Tetragonal Cd4CF4 from first principles

This crystal was modelled from Cd4CCl4 (I4/mmm; itself a randomly generated crystal) by replacing Cl by F.

VASP relaxed the cell in r2SCAN, with PBE PAW potentials (C, F, Cd), a 520 eV cutoff, Gaussian smearing of 0.1 eV. That geometry also served for the hybrid HSE06@PBE (GPAW). A copy was also relaxed with PBE (VASP) and the machine-learned potential SevenNet-l3i5.

Computing times, on virtual CPUs of a shared server
Method | k-points | One run
r2SCAN (VASP) | 6×6×6 | not given
r2SCAN (GPAW) | 6×6×6 | 2.7 min on 8 CPUs
PBE (VASP) | 6×6×6 | not given
HSE06@PBE (GPAW) | 3×3×3 | 3.1 min on 2 CPUs
SevenNet-l3i5 | n/a | under 1 s on 1 CPU
One run is the wall time to compute the 9-atom cell from scratch, at fixed geometry with those k-points, plus any analysis of its bands, orbitals and charges, which differs between methods.

The cell's proportions changed by 28% as it relaxed. The HSE06@PBE k-mesh misses a band edge, which was reached by a step of 0.23 eV along the r2SCAN bands. The formation energy's elemental references include diamond-cubic C.

The crystal is tetragonal, I4/mmm (No. 139), with a = 4.584 Å, c = 11.669 Å. Its sites are C 2b (0, 0, 1/2); F 4e (0, 0, 0.1150), 4d (0, 1/2, 1/4); Cd 4c (0, 1/2, 0), 4e (0, 0, 0.3051).

Property | Method and value
Band gap (eV) | r2SCAN gives 1.67, HSE06@PBE gives 2.34, PBE gives 1.25
Formation energy (eV/atom) | r2SCAN gives −1.400, PBE gives −1.162, SevenNet-l3i5 gives −1.182
Volume per atom (Å³) | r2SCAN gives 13.62, PBE gives 14.17, SevenNet-l3i5 gives 14.29
Bulk modulus (GPa) | SevenNet-l3i5 gives 81
Harmonic-mean electron mass (m_e) | r2SCAN gives 0.234, PBE gives 0.202
Harmonic-mean hole mass (m_e) | r2SCAN gives 1.75

In r2SCAN the gap is indirect; the conduction edge is mainly Cd s and C s.

At 0 K, SevenNet-l3i5 finds it unstable, with imaginary vibration at the zone centre (down to 53i cm⁻¹).